Relaxed point defects in SrCaN (R3m)

Each is one defect in a periodic cell, named by the atoms that it adds and removes. Nearby atoms may have rearranged, and its site needn't be the most stable one. Unless it was free, the lattice is the bulk crystal's, which may come from another functional.

One N vacancy (Ca16N15Sr16), relaxed in r2SCAN:
47
Lattice="7.4176 -4.2826 -6.7261 0 8.5651 -6.7261 7.4176 4.2826 6.7261" pbc="T T T"
Ca 7.418 -1.914 -7.989
Ca 2.051 7.381 -7.989
Ca 12.784 7.381 -7.989
Ca 5.554 1.099 -7.888
Ca 9.281 1.099 -7.888
Ca 3.728 4.261 -7.888
Ca 7.418 4.283 -7.894
Ca 11.107 4.261 -7.888
Ca 5.592 7.488 -7.888
Ca 9.243 7.488 -7.888
N 5.581 -1.084 -6.684
N 9.254 -1.084 -6.684
N 3.712 2.143 -6.682
N 7.418 2.141 -6.679
N 11.123 2.143 -6.682
N 1.852 5.376 -6.684
N 5.563 5.353 -6.679
N 9.272 5.353 -6.679
N 12.983 5.376 -6.684
N 3.688 8.556 -6.684
N 7.418 8.561 -6.682
N 11.147 8.556 -6.684
Sr 5.569 3.215 -5.255
Sr 9.266 3.215 -5.255
Sr 7.418 6.417 -5.255
Sr 7.418 0.009 -5.242
Sr 3.717 6.419 -5.242
Sr 11.119 6.419 -5.242
Ca 3.707 2.14 -1.181
Ca 7.418 2.148 -1.166
Ca 11.128 2.14 -1.181
Ca 5.569 5.35 -1.166
Ca 9.267 5.35 -1.166
Ca 7.418 8.567 -1.181
N 5.559 3.21 0.048
N 9.276 3.21 0.048
N 7.418 6.429 0.048
Sr 1.982 1.144 1.523
Sr 5.579 1.068 1.455
Sr 9.256 1.068 1.455
Sr 12.853 1.144 1.523
Sr 3.715 4.298 1.455
Sr 7.418 4.283 1.475
Sr 11.121 4.298 1.455
Sr 5.553 7.482 1.455
Sr 9.282 7.482 1.455
Sr 7.418 10.559 1.523
